Relaxed surfaces of SiTa2O6 (P42/mnm)

Miller indices refer to the conventional cell with roughly a = 4.6 Å, c = 8.6 Å. A slab's termination, or an adsorbate's site, needn't be the most stable one. Unless it was free, the lattice is the bulk crystal's, which may come from another functional.

A (110) slab (48 O, 8 Si and 16 Ta atoms), relaxed in r2SCAN:
72
Lattice="6.513 0 0 0 8.7298 0 0 0 27.6944" pbc="T T F"
O 0 0 7.526
O 0 3.045 7.705
O 0 5.685 7.705
O 2.075 1.304 8.749
O 4.438 1.304 8.749
Ta 0 1.485 8.716
Ta 0 7.244 8.716
O 2.075 7.425 8.749
O 4.438 7.425 8.749
Si 0 4.365 8.834
O 1.774 4.365 8.842
O 4.739 4.365 8.842
Si 3.256 0 9.058
Ta 3.256 3.023 9.16
Ta 3.256 5.707 9.16
O 0 3.043 10.127
O 0 5.687 10.127
O 0 0 10.206
O 3.256 0 10.697
O 3.256 3.03 11.034
O 3.256 5.699 11.034
Si 0 0 12.044
O 1.225 1.319 12.08
O 5.288 1.319 12.08
O 1.225 7.411 12.08
O 5.288 7.411 12.08
Ta 0 3.012 12.16
O 1.531 4.365 12.229
O 4.982 4.365 12.229
Ta 0 5.717 12.16
Ta 3.256 1.293 12.29
Ta 3.256 7.437 12.29
Si 3.256 4.365 12.36
O 3.256 3.027 13.517
O 3.256 5.703 13.517
O 0 0 13.84
O 3.256 0 13.855
O 0 3.027 14.178
O 0 5.703 14.178
Si 0 4.365 15.334
Ta 0 1.293 15.404
Ta 0 7.437 15.404
Ta 3.256 3.012 15.535
O 1.725 4.365 15.465
O 4.787 4.365 15.465
Ta 3.256 5.717 15.535
Si 3.256 0 15.65
O 2.032 1.319 15.615
O 4.481 1.319 15.615
O 2.032 7.411 15.615
O 4.481 7.411 15.615
O 0 3.03 16.66
O 0 5.699 16.66
O 0 0 16.997
O 3.256 0 17.488
O 3.256 3.043 17.567
O 3.256 5.687 17.567
Ta 0 3.023 18.534
Ta 0 5.707 18.534
Si 0 0 18.637
O 1.181 1.304 18.945
O 5.332 1.304 18.945
O 1.483 4.365 18.853
Si 3.256 4.365 18.861
O 5.03 4.365 18.853
O 1.181 7.425 18.945
O 5.332 7.425 18.945
Ta 3.256 1.485 18.979
Ta 3.256 7.244 18.979
O 3.256 3.045 19.989
O 3.256 5.685 19.989
O 3.256 0 20.168

A (100) slab (36 O, 6 Si and 12 Ta atoms), relaxed in r2SCAN:
54
Lattice="4.6054 0 0 0 8.7298 0 0 0 28.5524" pbc="T T F"
O 0.261 4.365 7.31
O 0.69 1.338 7.626
O 0.69 7.391 7.626
Si 0.105 0 8.498
Ta 0.103 2.909 8.603
Ta 0.103 5.821 8.603
O 3.573 1.29 9.2
O 3.573 7.44 9.2
O 3.519 4.365 9.482
O 1.155 0 9.814
O 1.473 3.034 9.925
O 1.473 5.696 9.925
Ta 2.358 1.309 10.818
Si 2.42 4.365 10.841
Ta 2.358 7.421 10.818
O 3.282 3.046 11.651
O 3.282 5.684 11.651
O 3.485 0 11.863
O 1.169 4.365 12.041
O 0.952 1.328 12.276
O 0.952 7.402 12.276
Si 0.076 0 13.127
Ta 0.078 3.016 13.124
Ta 0.078 5.714 13.124
O 3.788 1.321 13.986
O 3.788 7.409 13.986
O 3.587 4.365 14.17
O 1.285 0 14.383
O 1.485 3.044 14.566
O 1.485 5.686 14.566
Ta 2.381 1.349 15.429
Si 2.378 4.365 15.425
Ta 2.381 7.381 15.429
O 3.255 3.037 16.277
O 3.255 5.692 16.277
O 3.472 0 16.511
O 1.182 4.365 16.689
O 0.979 1.319 16.902
O 0.979 7.411 16.902
Si 0.117 0 17.712
Ta 0.055 3.056 17.735
Ta 0.055 5.674 17.735
O 3.776 1.331 18.627
O 3.776 7.399 18.627
O 3.458 4.365 18.739
O 1.216 0 19.07
O 1.271 3.075 19.352
O 1.271 5.655 19.352
Ta 2.406 1.456 19.949
Ta 2.406 7.274 19.949
Si 2.408 4.365 20.054
O 2.992 3.027 20.926
O 2.992 5.703 20.926
O 2.564 0 21.242

A (101) slab (36 O, 6 Si and 12 Ta atoms), relaxed in r2SCAN with the first 18 atoms held:
54
Lattice="4.6054 0 0 0 9.8701 0 0 0 26.1871" pbc="T T F"
O 1.429 2.211 11.523
O 0.874 7.146 11.523
Si 2.303 0.637 11.681
Si 0 5.572 11.681
O 3.731 3.998 11.839
O 3.177 8.933 11.839
O 1.069 0.062 12.772
O 1.233 4.997 12.772
O 3.177 1.396 13.07
Ta 2.303 3.305 13.089
O 3.731 6.331 13.07
Ta 0 8.24 13.089
Ta 0 0.756 14.347
Ta 2.303 5.691 14.347
O 0.874 2.665 14.366
O 1.429 7.6 14.366
O 3.372 3.999 14.664
O 3.536 8.934 14.664
O 1.879 4.258 7.301
O 0.424 9.193 7.301
O 3.356 1.617 7.621
O 3.552 6.552 7.621
Si 2.436 2.902 7.965
Si 4.472 7.837 7.965
O 1.161 2.219 8.719
O 1.142 7.154 8.719
Ta 4.502 0.616 8.873
Ta 2.406 5.551 8.873
O 3.295 3.711 9.149
O 3.613 8.646 9.149
Ta 0.089 2.923 10.328
O 0.92 4.846 10.265
Ta 2.213 7.858 10.328
O 1.383 9.782 10.265
O 3.524 1.255 10.543
O 3.384 6.19 10.543
O 1.403 0.112 15.667
Si 0.085 3.417 15.721
O 0.9 5.047 15.667
Si 2.218 8.352 15.721
O 3.843 1.846 15.987
O 3.065 6.781 15.987
O 1.41 2.925 16.894
O 0.892 7.86 16.894
O 3.807 4.192 16.97
O 3.101 9.127 16.97
Ta 2.47 1.115 17.39
Ta 4.439 6.05 17.39
Ta 2.354 4.045 18.206
Ta 4.554 8.98 18.206
O 1.364 0.29 18.71
O 0.938 5.225 18.71
O 2.974 2.509 18.987
O 3.934 7.444 18.987

A (211) slab (72 O, 12 Si and 24 Ta atoms), relaxed in r2SCAN with the first 46 atoms held:
108
Lattice="9.8701 0 0 4.2978 9.3583 0 0 0 28.1603" pbc="T T F"
Ta 9.988 1.079 11.605
O 8.296 3.965 11.615
Ta 7.202 5.758 11.605
O 5.693 2.621 11.738
O 6.508 7.655 11.761
O 11.444 7.736 11.904
O 10.628 2.894 12.22
Si 9.87 4.533 12.298
Si 7.084 9.212 12.298
O 9.112 6.172 12.376
O 8.297 1.33 12.692
O 3.362 1.41 12.835
O 4.177 6.444 12.858
Ta 2.668 3.308 12.99
O 11.444 5.1 12.981
Ta 9.752 7.987 12.99
O 1.212 0.146 13.137
O 6.509 5.373 13.464
O 6.147 0.419 13.619
Ta 5.053 2.212 13.61
Ta 12.137 6.891 13.61
O 7.842 8.433 13.742
O 4.36 4.11 13.766
O 9.295 4.19 13.908
O 12.777 8.706 14.225
Si 7.721 0.987 14.302
Si 4.935 5.666 14.302
O 6.963 2.626 14.38
O 10.446 7.142 14.697
O 5.51 7.222 14.839
O 2.028 2.899 14.863
O 9.295 1.555 14.986
Ta 7.603 4.441 14.995
Ta 4.817 9.12 14.995
O 3.361 5.959 15.141
O 4.36 1.827 15.468
Ta 9.988 3.345 15.614
O 8.296 6.232 15.624
Ta 7.202 8.024 15.614
O 5.693 4.888 15.747
O 2.211 0.564 15.77
O 7.146 0.644 15.913
O 10.628 5.16 16.229
Si 2.786 2.12 16.307
Si 9.87 6.799 16.307
O 9.112 8.438 16.385
O 8.232 6.238 7.58
O 0.996 1.109 7.839
O 9.469 3.759 8.026
O 11.467 5.477 8.065
Si 10.245 2.423 8.535
Ta 9.719 5.557 8.723
Si 7.227 6.942 8.667
O 7.636 8.494 8.674
O 4.301 4.236 8.912
Ta 2.754 1.076 9.063
O 1.861 2.968 9.082
O 5.668 6.914 9.088
O 10.511 7.593 9.387
O 6.654 3.109 9.488
Ta 2.643 4.73 9.545
Ta 9.318 9.333 9.64
O 4.382 1.938 9.811
O 9.347 1.982 9.844
O 8.064 6.195 9.91
O 12.804 6.62 10.065
O 7.048 0.358 10.173
Si 5.177 3.409 10.166
Si 11.917 8.089 10.345
O 10.435 4.929 10.472
O 2.04 0.606 10.839
O 13.577 8.691 10.8
Ta 7.607 2.19 10.938
O 5.54 4.947 10.899
Ta 4.833 6.888 10.912
O 3.212 3.865 11.207
O 8.648 8.908 11.439
O 8.25 3.655 16.752
O 4.237 8.693 16.84
O 3.355 3.663 16.924
Ta 5.504 0.821 16.997
O 11.419 7.358 16.966
O 1.231 2.424 17.146
Ta 2.637 5.582 17.068
Ta 5.082 4.539 17.462
O 6.653 7.639 17.469
O 3.575 1.344 17.734
Ta 12.153 9.133 17.694
O 4.384 6.366 17.75
O 6.021 2.692 17.851
O 9.206 6.328 17.993
O 8.424 1.687 18.227
Si 7.584 3.256 18.257
Si 4.847 7.917 18.386
O 6.781 4.849 18.537
O 6.195 0.016 18.69
O 1.225 0.162 18.811
Ta 10.227 2.496 18.944
O 11.907 5.369 18.895
O 13.23 8.287 19.081
Ta 7.501 6.763 19.213
Ta 2.846 0.74 19.366
Ta 10.097 5.099 19.393
O 8.606 3.534 19.574
O 5.712 7.13 19.669
O 7.959 8.55 19.977
O 1.998 2.209 20.163
O 8.585 5.922 20.46
